Relaxed structures: Pm-3n Nb3Ge(111) on P4/mmm PdHg(110)

2 cells of Nb3Ge(111) on 6 of PdHg(110), with [10-1] along [001]; the film is strained by +4.4% and +2.2% in the plane and −2.6% along its normal. The learned potential PET-MAD placed the film on the substrate, for up to three pairs of terminations. DFT then relaxed up to 6 Å on each side of the interface, with the rest of the substrate held and the rest of the film rigid, and the same atoms of each slab alone.

The interface (16 Ge, 36 Hg, 48 Nb and 36 Pd atoms), relaxed in r2SCAN+rVV10:
136
Lattice="7.5815 0 0 0 12.8547 0 0 0 38.4" pbc="T T F"
Hg 1.889 4.283 7.511
Hg 5.68 4.283 7.511
Hg 1.889 8.568 7.511
Hg 5.68 8.568 7.511
Hg 1.889 12.853 7.511
Hg 5.68 12.853 7.511
Pd 3.783 2.143 7.866
Pd 7.574 2.143 7.866
Pd 3.783 6.428 7.866
Pd 7.574 6.428 7.866
Pd 3.783 10.713 7.866
Pd 7.574 10.713 7.866
Pd 3.786 0 9.841
Pd 7.577 0 9.841
Pd 3.786 4.285 9.841
Pd 7.577 4.285 9.841
Pd 3.786 8.57 9.841
Pd 7.577 8.57 9.841
Hg 1.891 2.142 9.86
Hg 5.682 2.142 9.86
Hg 1.891 6.427 9.86
Hg 5.682 6.427 9.86
Hg 1.891 10.711 9.86
Hg 5.682 10.711 9.86
Pd 3.788 2.141 11.979
Pd 7.579 2.141 11.979
Hg 1.893 4.284 11.975
Hg 5.683 4.284 11.975
Pd 3.788 6.426 11.979
Pd 7.579 6.426 11.979
Hg 1.893 8.569 11.975
Hg 5.683 8.569 11.975
Pd 3.788 10.711 11.979
Pd 7.579 10.711 11.979
Hg 1.893 12.853 11.975
Hg 5.683 12.853 11.975
Pd 0.018 8.559 14.049
Pd 0.008 0.003 14.057
Hg 5.668 2.142 14.079
Hg 1.863 2.167 14.11
Pd 3.751 4.288 14.097
Pd 7.576 4.298 14.13
Hg 1.871 6.37 14.13
Pd 3.836 8.55 14.099
Hg 1.936 10.743 14.149
Hg 5.73 10.707 14.082
Pd 3.782 12.839 14.125
Hg 5.703 6.416 14.163
Pd 3.756 2.093 16.112
Hg 1.865 8.527 16.114
Pd 3.974 10.694 16.139
Pd 7.495 2.226 16.181
Hg 5.562 4.27 16.241
Pd 3.728 6.382 16.209
Pd 0.014 10.742 16.216
Hg 5.845 0.034 16.271
Hg 1.673 0.166 16.334
Hg 6 8.492 16.322
Pd 0.09 6.278 16.396
Hg 1.967 4.182 16.478
Pd 3.903 8.548 17.968
Pd 3.778 12.846 18.001
Hg 2.062 10.689 18.131
Pd 7.403 4.025 18.291
Hg 5.312 2.182 18.428
Hg 5.361 6.212 18.441
Hg 5.841 10.848 18.512
Hg 1.151 7.649 18.714
Pd 0.268 0.203 18.927
Pd 2.417 5.131 19.006
Hg 2.403 2.135 19.31
Pd 6.303 8.437 19.765
Nb 7.557 5.56 20.433
Nb 3.246 8.941 20.398
Nb 3.679 11.922 20.391
Nb 7.197 2.427 20.482
Nb 4.587 4.343 20.451
Nb 0.647 10.756 20.478
Ge 6.37 12.696 21.217
Ge 2.631 6.283 21.277
Nb 1.694 0.302 21.674
Nb 4.566 2.041 21.68
Nb 1.599 3.61 21.721
Nb 5.51 6.718 21.746
Nb 0.728 8.49 21.743
Nb 5.292 10.013 21.74
Ge 6.413 4.117 22.549
Ge 2.571 10.569 22.559
Nb 7.423 1.475 23.191
Nb 3.593 4.567 23.184
Nb 0.647 6.302 23.187
Nb 3.617 7.909 23.199
Nb 7.34 11.02 23.17
Nb 4.433 12.728 23.175
Ge 2.606 1.966 23.909
Ge 6.389 8.414 23.933
Nb 5.415 2.476 24.603
Nb 0.766 4.095 24.623
Nb 5.445 5.76 24.615
Nb 1.625 8.901 24.628
Nb 4.533 10.55 24.618
Nb 1.644 12.193 24.619
Ge 2.608 6.25 25.349
Ge 6.399 12.677 25.349
Nb 3.556 0.313 26.059
Nb 0.68 1.986 26.061
Nb 3.599 3.588 26.064
Nb 7.346 6.74 26.059
Nb 4.47 8.414 26.061
Nb 7.39 10.015 26.064
Ge 6.401 4.104 26.792
Ge 2.61 10.531 26.792
Nb 5.423 1.49 27.54
Nb 1.616 4.59 27.53
Nb 4.568 6.236 27.537
Nb 1.632 7.917 27.54
Nb 5.407 11.018 27.53
Nb 0.777 12.663 27.537
Ge 2.605 1.958 28.136
Ge 6.396 8.386 28.136
Nb 7.45 2.51 28.989
Nb 4.467 4.02 28.994
Nb 7.3 5.79 28.986
Nb 3.659 8.937 28.989
Nb 0.676 10.448 28.994
Nb 3.509 12.217 28.986
Ge 2.607 6.244 29.482
Ge 6.398 12.671 29.482
Nb 1.534 0.458 30.257
Nb 4.447 1.811 30.265
Nb 1.825 3.597 30.267
Nb 5.325 6.885 30.257
Nb 0.657 8.238 30.265
Nb 5.615 10.025 30.267
Ge 6.396 4.111 30.881
Ge 2.606 10.538 30.881

The strained slab of Pm-3n Nb3Ge(111) alone (16 Ge and 48 Nb atoms), relaxed in r2SCAN+rVV10:
64
Lattice="7.5815 0 0 0 12.8547 0 0 0 24" pbc="T T F"
Nb 6.988 2.583 6.809
Nb 4.736 4.446 6.828
Nb 7.474 5.417 6.803
Nb 3.197 9.01 6.809
Nb 0.946 10.874 6.828
Nb 3.684 11.845 6.803
Ge 2.599 6.269 7.434
Ge 6.391 12.696 7.433
Nb 1.848 0.289 8.101
Nb 4.568 2.173 8.096
Nb 1.489 3.542 8.111
Nb 5.639 6.717 8.101
Nb 0.777 8.601 8.096
Nb 5.279 9.969 8.11
Ge 6.42 4.138 8.979
Ge 2.629 10.565 8.979
Nb 7.419 1.487 9.454
Nb 3.602 4.614 9.453
Nb 0.683 6.295 9.473
Nb 3.629 7.915 9.453
Nb 7.393 11.041 9.453
Nb 4.474 12.722 9.473
Ge 2.635 1.996 10.275
Ge 6.426 8.424 10.275
Nb 5.446 2.471 10.95
Nb 0.801 4.136 10.943
Nb 1.655 8.898 10.95
Nb 4.592 10.563 10.943
Nb 5.452 5.781 10.953
Nb 1.661 12.208 10.953
Ge 2.632 6.265 11.669
Ge 6.423 12.692 11.669
Nb 3.58 0.328 12.379
Nb 0.704 2.002 12.381
Nb 3.623 3.603 12.384
Nb 7.371 6.755 12.379
Nb 4.495 8.429 12.381
Nb 7.414 10.031 12.384
Ge 6.425 4.119 13.113
Ge 2.634 10.546 13.113
Nb 5.447 1.505 13.86
Nb 1.64 4.605 13.851
Nb 4.592 6.251 13.857
Nb 1.657 7.932 13.86
Nb 5.431 11.033 13.851
Nb 0.801 12.678 13.857
Ge 2.629 1.974 14.457
Ge 6.42 8.401 14.457
Nb 7.475 2.525 15.309
Nb 4.491 4.035 15.314
Nb 7.324 5.805 15.307
Nb 3.684 8.952 15.309
Nb 0.7 10.463 15.314
Nb 3.533 12.232 15.307
Ge 2.632 6.259 15.802
Ge 6.422 12.686 15.802
Nb 1.559 0.473 16.577
Nb 4.472 1.826 16.585
Nb 1.849 3.612 16.587
Nb 5.349 6.9 16.577
Nb 0.681 8.253 16.585
Nb 5.64 10.04 16.587
Ge 6.421 4.126 17.202
Ge 2.63 10.553 17.202

The interface (16 Ge, 36 Hg, 48 Nb and 36 Pd atoms), relaxed in r2SCAN+rVV10:
136
Lattice="7.5815 0 0 0 12.8547 0 0 0 38.4" pbc="T T F"
Hg 1.889 4.283 7.684
Hg 5.68 4.283 7.684
Hg 1.889 8.568 7.684
Hg 5.68 8.568 7.684
Hg 1.889 12.853 7.684
Hg 5.68 12.853 7.684
Pd 3.783 2.143 8.038
Pd 7.574 2.143 8.038
Pd 3.783 6.428 8.038
Pd 7.574 6.428 8.038
Pd 3.783 10.713 8.038
Pd 7.574 10.713 8.038
Pd 3.786 0 10.013
Pd 7.577 0 10.013
Hg 1.891 2.142 10.032
Hg 5.682 2.142 10.032
Pd 3.786 4.285 10.013
Pd 7.577 4.285 10.013
Hg 1.891 6.427 10.032
Hg 5.682 6.427 10.032
Pd 3.786 8.57 10.013
Pd 7.577 8.57 10.013
Hg 1.891 10.711 10.032
Hg 5.682 10.711 10.032
Hg 1.893 4.284 12.147
Hg 5.683 4.284 12.147
Hg 1.893 8.569 12.147
Hg 5.683 8.569 12.147
Hg 1.893 12.853 12.147
Hg 5.683 12.853 12.147
Pd 3.788 2.141 12.151
Pd 7.579 2.141 12.151
Pd 3.788 6.426 12.151
Pd 7.579 6.426 12.151
Pd 3.788 10.711 12.151
Pd 7.579 10.711 12.151
Pd 0.02 4.267 14.248
Hg 1.834 6.445 14.236
Pd 0.036 -0.001 14.276
Hg 1.937 2.144 14.284
Hg 5.693 2.143 14.275
Pd 3.764 4.292 14.252
Hg 5.668 6.452 14.29
Pd 3.792 8.602 14.292
Pd 7.527 8.597 14.286
Hg 1.896 10.695 14.309
Hg 5.681 10.69 14.334
Pd 3.808 12.822 14.252
Pd 3.639 6.491 16.236
Hg 5.706 0.022 16.35
Pd 0.119 2.176 16.35
Hg 5.662 4.241 16.34
Pd 7.564 6.394 16.338
Pd 3.815 2.174 16.433
Hg 2.044 12.813 16.419
Hg 1.993 4.286 16.512
Hg 1.738 8.598 16.452
Pd 3.8 10.626 16.498
Pd 0.006 10.76 16.462
Hg 5.766 8.59 16.617
Pd 0.136 0.025 18.319
Hg 5.283 6.213 18.305
Pd 3.926 0.222 18.477
Hg 5.927 2.151 18.518
Pd 0.006 4.346 18.453
Pd 3.558 8.478 18.491
Hg 1.714 6.438 18.629
Hg 1.939 2.169 18.816
Hg 5.635 10.979 18.763
Hg 1.512 10.441 18.883
Pd 3.9 4.064 19.418
Pd 6.232 8.463 19.597
Ge 6.763 5.92 20.405
Ge 2.723 12.401 20.429
Nb 7.545 3.105 20.837
Nb 3.893 9.578 20.845
Nb 4.58 1.853 20.939
Nb 3.574 6.46 20.858
Nb 1.024 8.268 20.887
Nb 7.244 12.816 20.857
Ge 2.712 3.822 21.692
Ge 6.593 10.182 21.688
Nb 1.652 1.126 22.218
Nb 5.641 4.254 22.191
Nb 5.551 7.534 22.239
Nb 1.858 10.668 22.217
Nb 4.731 12.402 22.203
Nb 1.019 6.045 22.269
Ge 6.516 1.657 23.026
Ge 2.833 8.099 23.037
Nb 3.697 2.127 23.646
Nb 0.802 3.802 23.663
Nb 3.796 5.447 23.678
Nb 7.561 8.535 23.674
Nb 4.643 10.228 23.654
Nb 7.535 11.866 23.662
Ge 6.566 5.919 24.415
Ge 2.768 12.354 24.398
Nb 5.568 0.008 25.098
Nb 0.896 1.643 25.087
Nb 5.585 3.299 25.104
Nb 1.805 6.434 25.1
Nb 4.73 8.075 25.118
Nb 1.819 9.733 25.111
Ge 2.776 3.781 25.83
Ge 6.567 10.208 25.83
Nb 3.757 1.137 26.543
Nb 7.538 4.273 26.537
Nb 4.628 5.93 26.54
Nb 7.548 7.564 26.543
Nb 3.748 10.7 26.537
Nb 0.837 12.357 26.54
Ge 6.567 1.634 27.242
Ge 2.776 8.061 27.242
Nb 1.778 2.149 28.031
Nb 4.719 3.752 28.039
Nb 1.834 5.438 28.044
Nb 5.568 8.576 28.031
Nb 0.928 10.18 28.039
Nb 5.625 11.865 28.044
Ge 6.569 5.916 28.52
Ge 2.778 12.344 28.52
Nb 0.076 0.068 29.478
Nb 4.637 1.505 29.477
Nb 7.428 3.329 29.48
Nb 3.866 6.495 29.478
Nb 0.846 7.933 29.477
Nb 3.637 9.756 29.48
Ge 2.782 3.774 30.043
Ge 6.573 10.201 30.043
Nb 2.133 1.065 30.701
Nb 5.487 4.574 30.687
Nb 0.695 5.67 30.697
Nb 5.924 7.492 30.701
Nb 1.696 11.001 30.687
Nb 4.486 12.097 30.697

The strained slab of Pm-3n Nb3Ge(111) alone (16 Ge and 48 Nb atoms), relaxed in r2SCAN+rVV10:
64
Lattice="7.5815 0 0 0 12.8547 0 0 0 24" pbc="T T F"
Ge 6.608 5.958 6.878
Ge 2.817 12.388 6.879
Nb 7.255 0.082 7.447
Nb 0.024 3.116 7.444
Nb 3.464 6.51 7.447
Nb 3.814 9.542 7.444
Nb 4.781 1.894 7.475
Nb 0.991 8.321 7.474
Ge 2.759 3.821 8.155
Ge 6.55 10.248 8.155
Nb 1.698 1.119 8.718
Nb 5.707 4.267 8.739
Nb 0.948 6.075 8.737
Nb 5.489 7.545 8.718
Nb 1.916 10.694 8.738
Nb 4.739 12.503 8.737
Ge 6.578 1.681 9.589
Ge 2.787 8.108 9.59
Nb 3.747 2.147 10.146
Nb 7.538 8.574 10.146
Nb 0.832 3.827 10.152
Nb 3.774 5.468 10.156
Nb 4.622 10.255 10.152
Nb 7.565 11.895 10.156
Ge 6.57 5.959 10.934
Ge 2.779 12.387 10.934
Nb 5.593 0.022 11.616
Nb 0.935 1.67 11.614
Nb 5.595 3.324 11.624
Nb 1.803 6.45 11.616
Nb 4.726 8.098 11.614
Nb 1.804 9.752 11.624
Ge 2.779 3.805 12.334
Ge 6.569 10.233 12.334
Nb 3.76 1.162 13.048
Nb 7.541 4.297 13.041
Nb 4.631 5.954 13.044
Nb 7.551 7.589 13.048
Nb 3.75 10.725 13.041
Nb 0.84 12.382 13.044
Ge 6.569 1.659 13.746
Ge 2.779 8.086 13.746
Nb 1.78 2.174 14.536
Nb 4.722 3.777 14.543
Nb 1.837 5.462 14.549
Nb 5.571 8.601 14.536
Nb 0.931 10.204 14.543
Nb 5.627 11.89 14.549
Ge 6.572 5.941 15.024
Ge 2.781 12.368 15.024
Nb 0.078 0.093 15.983
Nb 4.639 1.53 15.981
Nb 7.431 3.354 15.984
Nb 3.869 6.52 15.983
Nb 0.849 7.957 15.981
Nb 3.64 9.781 15.984
Ge 2.785 3.799 16.547
Ge 6.576 10.226 16.547
Nb 2.136 1.09 17.205
Nb 5.489 4.599 17.191
Nb 0.698 5.695 17.201
Nb 5.927 7.517 17.205
Nb 1.699 11.026 17.191
Nb 4.489 12.122 17.201
